Relaxed point defects in Co3Ni2 (R-3m)

Each is one defect in a periodic cell, named by the atoms that it adds and removes. Nearby atoms may have rearranged, and its site needn't be the most stable one. Unless it was free, the lattice is the bulk crystal's, which may come from another functional.

One interstitial H atom (Co36HNi24, net moment 82.6 μB), relaxed in r2SCAN with the lattice free:
61
Lattice="7.3967 -12.8115 0 14.797 -17.08 0.0015 30.831 -33.4457 10.1396" pbc="T T T"
Co 3.7 -6.405 0.002
Co 23.431 -30.599 2.025
Co 22.2 -28.467 2.025
Co 20.964 -26.335 2.026
Co 19.734 -24.199 2.027
Co 16.031 -22.062 2.025
Co 18.497 -22.057 2.027
Co 14.797 -19.929 2.025
Co 17.262 -19.923 2.026
Co 13.566 -17.791 2.01
Co 12.329 -15.656 2.025
Co 11.1 -13.52 2.025
Co 9.871 -11.383 2.026
Ni 29.622 -35.597 4.035
Ni 28.364 -33.417 4.035
Ni 23.444 -29.17 4.047
Ni 20.965 -24.923 4.048
Ni 19.707 -22.786 4.034
Ni 18.486 -20.628 4.048
Ni 32.06 -39.849 4.054
Ni 30.827 -37.721 4.053
Ni 24.666 -31.309 4.052
Ni 27.126 -31.312 4.053
Ni 25.9 -29.18 4.054
Ni 22.202 -27.042 4.052
H 28.364 -34.87 5.069
Ni 34.525 -42.699 6.086
Ni 33.283 -40.571 6.091
Ni 32.061 -38.432 6.086
Ni 30.844 -36.301 6.09
Ni 27.105 -34.144 6.103
Ni 29.624 -34.143 6.104
Ni 25.9 -32.02 6.085
Ni 28.365 -32.007 6.09
Ni 24.667 -29.892 6.084
Ni 23.43 -27.749 6.084
Ni 22.204 -25.618 6.085
Ni 20.966 -23.512 6.103
Co 43.161 -51.95 8.128
Co 41.93 -49.812 8.113
Co 40.696 -47.679 8.113
Co 39.46 -45.546 8.112
Co 35.763 -43.406 8.112
Co 38.23 -43.409 8.113
Co 34.527 -41.274 8.113
Co 37.001 -41.274 8.113
Co 33.296 -39.142 8.113
Co 32.068 -37.006 8.112
Co 30.833 -34.873 8.111
Co 29.597 -32.731 8.111
Co 45.629 -54.798 10.139
Co 44.396 -52.662 10.139
Co 43.162 -50.525 10.139
Co 41.929 -48.389 10.139
Co 38.23 -46.256 10.135
Co 40.697 -46.254 10.139
Co 36.997 -44.121 10.138
Co 39.465 -44.121 10.139
Co 35.764 -41.986 10.138
Co 33.299 -37.715 10.138
Co 32.066 -35.58 10.138

One interstitial B atom (BCo39Ni26, net moment 89.4 μB), relaxed in r2SCAN with the lattice free:
66
Lattice="8.6674 2.1446 0 -14.8583 4.2892 0 -24.7639 7.1487 10.1487" pbc="T T T"
Co -4.953 1.43 2.017
Co -11.131 3.575 2.023
Co -8.662 3.556 2.009
Co -6.192 3.561 2.008
Co -3.718 3.582 2.023
Co -1.24 3.564 2.023
Co 1.242 3.571 2.017
Co -17.348 5.725 2.009
Co -14.842 5.722 2.008
Co -12.377 5.721 2.017
Co -9.912 5.728 2.008
Co -7.426 5.718 2.001
Co -4.936 5.729 2.009
Ni -8.765 4.944 3.986
Ni -6.087 4.946 3.986
Ni -13.597 5.018 4.04
Ni -11.165 5.006 4.049
Ni -16.095 5.12 3.986
Ni -22.282 7.123 4.04
Ni -19.798 7.126 4.049
Ni -12.379 7.148 4.043
Ni -14.842 7.168 4.049
Ni -9.926 7.159 4.04
Ni -3.687 5.009 4.055
Ni -17.349 7.167 4.055
Ni -16.102 9.269 4.055
B -7.426 5.718 5.069
Ni -21.03 6.414 6.083
Ni -11.166 6.428 6.083
Ni -18.581 6.456 6.089
Ni -16.096 6.458 6.098
Ni -13.609 6.457 6.083
Ni -27.213 8.576 6.089
Ni -24.782 8.563 6.098
Ni -19.785 8.568 6.098
Ni -17.332 8.578 6.094
Ni -14.87 8.558 6.089
Ni -8.766 6.491 6.151
Ni -22.284 8.461 6.151
Ni -29.614 8.637 6.151
Co -26.001 7.86 8.121
Co -23.536 7.86 8.129
Co -21.03 7.856 8.129
Co -18.567 7.863 8.121
Co -16.095 7.866 8.121
Co -13.613 7.872 8.115
Co -32.187 10.021 8.129
Co -29.716 10.025 8.129
Co -27.248 10.007 8.115
Co -24.775 9.997 8.129
Co -22.285 10.008 8.137
Co -19.799 9.998 8.129
Co -25.993 12.144 8.115
Co -24.763 7.149 10.146
Co -30.953 9.292 10.141
Co -28.481 9.297 10.141
Co -26.005 9.291 10.146
Co -23.521 9.292 10.141
Co -21.047 9.294 10.141
Co -18.57 9.291 10.146
Co -37.137 11.44 10.141
Co -34.662 11.433 10.146
Co -32.189 11.438 10.146
Co -29.713 11.444 10.146
Co -27.237 11.437 10.143
Co -24.762 11.431 10.141

One interstitial C atom (CCo39Ni26, net moment 89.1 μB), relaxed in r2SCAN with the lattice free:
66
Lattice="8.6631 2.1436 0 -14.851 4.2871 0 -24.7516 7.1452 10.1483" pbc="T T T"
Co -4.951 1.431 2.016
Co -11.127 3.573 2.024
Co -8.66 3.561 2.014
Co -6.189 3.564 2.015
Co -3.715 3.579 2.024
Co -1.238 3.565 2.024
Co 1.24 3.568 2.016
Co -17.333 5.721 2.014
Co -14.839 5.716 2.015
Co -12.369 5.718 2.016
Co -9.903 5.723 2.015
Co -7.423 5.716 1.979
Co -4.938 5.722 2.014
Ni -13.572 5.022 4.033
Ni -11.149 5.003 4.05
Ni -8.728 4.96 4.011
Ni -6.116 4.963 4.011
Ni -16.088 5.08 4.011
Ni -22.275 7.101 4.033
Ni -19.793 7.132 4.05
Ni -12.373 7.145 4.044
Ni -14.84 7.156 4.05
Ni -9.936 7.167 4.033
Ni -3.69 5.006 4.054
Ni -17.337 7.159 4.054
Ni -16.092 9.269 4.054
C -7.423 5.716 5.069
Ni -21.022 6.415 6.083
Ni -18.566 6.443 6.088
Ni -13.605 6.449 6.083
Ni -11.155 6.426 6.083
Ni -16.085 6.474 6.104
Ni -8.729 6.468 6.127
Ni -22.272 8.495 6.127
Ni -29.632 8.615 6.127
Ni -27.21 8.572 6.088
Ni -24.787 8.552 6.104
Ni -19.761 8.551 6.104
Ni -17.323 8.574 6.093
Ni -14.857 8.562 6.088
Co -25.991 7.857 8.122
Co -23.52 7.859 8.122
Co -21.026 7.854 8.124
Co -18.557 7.857 8.122
Co -16.086 7.864 8.122
Co -13.607 7.867 8.114
Co -32.17 10.011 8.122
Co -29.7 10.014 8.124
Co -27.232 10.002 8.114
Co -24.758 9.997 8.124
Co -19.794 9.995 8.122
Co -25.982 12.139 8.114
Co -22.274 10.003 8.158
Co -24.748 7.147 10.141
Co -30.938 9.29 10.144
Co -28.465 9.291 10.141
Co -25.99 9.287 10.145
Co -23.512 9.286 10.144
Co -21.034 9.288 10.144
Co -18.563 9.288 10.141
Co -37.121 11.433 10.141
Co -34.646 11.429 10.145
Co -32.173 11.43 10.141
Co -29.699 11.436 10.145
Co -27.224 11.432 10.143
Co -24.75 11.428 10.141

One interstitial O atom (Co39Ni26O, net moment 91.7 μB), relaxed in r2SCAN with the lattice free:
66
Lattice="8.6728 2.146 0 -14.8676 4.2919 0 -24.7794 7.1532 10.1594" pbc="T T T"
Co -1.261 2.134 0.013
Co 3.746 2.144 0.013
Co -3.704 2.155 0.003
Co 6.196 2.154 0.018
Co -9.917 4.309 0.003
Co -7.438 4.329 0.013
Co -6.199 6.435 0.003
Co 1.243 2.032 0.103
Co -6.09 2.217 0.103
Co -0.106 4.358 0.103
Co -11.143 3.577 2.032
Co -8.669 3.595 2.049
Co -6.2 3.605 2.047
Co -3.725 3.582 2.032
Co -1.253 3.569 2.047
Co -19.815 5.723 2.049
Co -17.353 5.726 2.036
Co -14.877 5.727 2.049
Co -12.368 5.725 2.047
Co -9.903 5.725 2.036
Co -7.432 5.74 2.036
Co -4.952 5.739 2.032
Co 1.24 3.584 2.073
Ni -16.106 5.016 4.057
Ni -13.619 5.017 4.059
Ni -11.145 5.007 4.058
Ni -8.67 5.014 4.057
Ni -6.19 5.023 4.058
Ni -3.716 5.015 4.059
Ni -1.241 5.006 4.059
Ni -22.3 7.16 4.062
Ni -19.828 7.167 4.059
Ni -17.353 7.16 4.058
Ni -14.866 7.162 4.062
Ni -12.39 7.161 4.062
Ni -9.912 7.16 4.057
Ni -14.856 4.308 6.076
Ni -21.064 6.446 6.087
Ni -16.099 6.447 6.074
Ni -13.626 6.448 6.087
Ni -8.672 6.446 6.06
Ni -18.596 6.45 6.076
Ni -11.154 6.45 6.074
Ni -27.249 8.59 6.095
Ni -24.776 8.578 6.076
Ni -22.302 8.585 6.074
Ni -19.825 8.598 6.095
Ni -17.349 8.586 6.095
Ni -14.866 8.589 6.087
Co -24.908 9.94 8.029
Co -22.165 9.95 8.029
Co -32.218 10.176 8.029
Co -19.856 5.741 8.11
Co -23.532 7.842 8.11
Co -26.013 7.854 8.129
Co -21.055 7.863 8.128
Co -18.605 7.883 8.129
Co -16.097 7.889 8.128
Co -13.628 7.876 8.121
Co -29.708 10.046 8.11
Co -27.271 10.023 8.128
Co -19.805 10.037 8.129
O -23.539 10.737 9.116
Co -37.154 11.442 10.158
Co -27.272 11.446 10.158
Co -29.732 11.47 10.158

One interstitial N atom (Co39NNi26, net moment 89.5 μB), relaxed in r2SCAN with the lattice free:
66
Lattice="8.6651 2.1441 0 -14.8545 4.2881 0 -24.7575 7.1469 10.1509" pbc="T T T"
Co -1.239 2.15 0.001
Co 1.238 2.148 0.002
Co -6.188 2.154 0.002
Co 3.719 2.151 0.002
Co -9.898 4.293 0.001
Co -4.949 4.299 0.001
Co -4.953 1.438 2.02
Co -11.131 3.581 2.027
Co -8.664 3.57 2.02
Co -6.19 3.574 2.023
Co -3.716 3.587 2.027
Co -1.239 3.573 2.027
Co 1.24 3.576 2.02
Co -17.337 5.73 2.02
Co -14.845 5.725 2.023
Co -12.373 5.727 2.02
Co -9.905 5.73 2.023
Co -7.425 5.724 1.975
Co -4.94 5.729 2.02
Ni -13.57 5.034 4.036
Ni -8.726 4.968 4.017
Ni -6.12 4.976 4.017
Ni -16.095 5.085 4.017
Ni -22.281 7.103 4.036
Ni -12.377 7.154 4.05
Ni -9.944 7.18 4.036
Ni -11.15 5.01 4.054
Ni -3.691 5.014 4.058
Ni -19.798 7.144 4.054
Ni -17.341 7.169 4.058
Ni -14.847 7.164 4.054
Ni -16.097 9.279 4.058
N -7.425 5.724 5.074
Ni -21.028 6.424 6.091
Ni -18.572 6.449 6.095
Ni -11.159 6.435 6.091
Ni -16.089 6.49 6.113
Ni -13.608 6.459 6.091
Ni -8.73 6.473 6.132
Ni -22.275 8.508 6.132
Ni -29.644 8.625 6.132
Ni -27.22 8.583 6.095
Ni -24.8 8.559 6.113
Ni -19.761 8.557 6.113
Ni -17.328 8.583 6.099
Ni -14.858 8.573 6.095
Co -25.997 7.866 8.129
Co -23.524 7.868 8.126
Co -21.033 7.863 8.129
Co -18.562 7.866 8.129
Co -16.09 7.873 8.129
Co -13.611 7.876 8.121
Co -34.654 10.006 8.121
Co -32.179 10.019 8.126
Co -29.706 10.023 8.129
Co -27.239 10.012 8.121
Co -24.765 10.008 8.129
Co -19.8 10.007 8.126
Co -22.28 10.013 8.174
Co -24.753 7.157 10.147
Co -28.472 9.301 10.148
Co -18.569 9.298 10.147
Co -37.13 11.443 10.148
Co -32.181 11.439 10.147
Co -27.231 11.442 10.15
Co -24.756 11.438 10.148
